Ag2NiSiTe4 (I-42m)

This crystal was modelled from Ag2ZnSiTe4 (I-42m; itself a constructed crystal) by replacing Zn by Ni.

Structure relaxed by r2SCAN in the program VASP. Relaxed separately: PBEsol (VASP) and the machine-learned potential MACE-MPA-0.

Computing times, on virtual CPUs of a shared Intel Xeon server
Method | k-points | One run
r2SCAN (VASP) | 9×9×9 | not given
r2SCAN (GPAW) | 9×9×9 | 9.5 min on 8 CPUs
PBEsol (VASP) | 9×9×9 | not given
r2SCAN-L (VASP) | 9×9×9 | not given
MACE-MPA-0 | n/a | under 1 s on 1 CPU
PBEsol+DMFT (w2dynamics) | 6×6×6 | not given
One run is the wall time to compute the 8-atom cell from scratch, at fixed geometry with those k-points, plus any analysis of its bands, orbitals and charges, which differs between methods. DMFT's k-points and times are for primitive cells, which can have fewer atoms, and one run covers its bands and all the iterations of its loop.

The properties listed below are for a state with no moment on Ni. The density of states is a broadened average over interpolated bands, and can be 20% or more from the value at the Fermi level itself.

Property | Method and value
Formation energy (eV/atom) | r2SCAN gives −0.057, PBEsol gives −0.006, MACE-MPA-0 gives −0.079
Volume per atom (Å³) | r2SCAN gives 27.96, PBEsol gives 27.17, MACE-MPA-0 gives 28.78
Bulk modulus (GPa) | MACE-MPA-0 gives 45
Density of states at E_F (states/eV per atom) | r2SCAN gives 0.63, PBEsol gives 0.58

It has no band gap in r2SCAN, and the states at the Fermi level are mainly Ni d and Te p. The hybrid HSE06 in the program VASP has no result, as it failed a test of convergence. Dynamical mean-field theory (PBEsol+DMFT in w2dynamics; U = 8.5 eV and J = 0.93 eV on Ni d; a static U of 2 eV on Te p) describes the paramagnet at 600 K. Such results depend on U and J, and some true Mott insulators stay metals. The paramagnet is a Fermi liquid. It has a mass enhancement of 1.6 and no large unscreened d moment.

At 0 K, MACE-MPA-0 finds no imaginary vibration in a supercell of 64 atoms.

The crystal is tetragonal (I-42m). Its primitive cell in JSON:
{"lattice_angstrom": [[-2.9428, 2.9428, 6.4581], [2.9428, -2.9428, 6.4581], [2.9428, 2.9428, -6.4581]], "species": ["Si", "Ni", "Ag", "Ag", "Te", "Te", "Te", "Te"], "fractional": [[0.5, 0.5, 0.0], [0.0, 0.0, 0.0], [0.25, 0.75, 0.5], [0.75, 0.25, 0.5], [0.132, 0.6472, 0.0], [0.3528, 0.3528, 0.4849], [0.6472, 0.132, 0.0], [0.868, 0.868, 0.5151]]}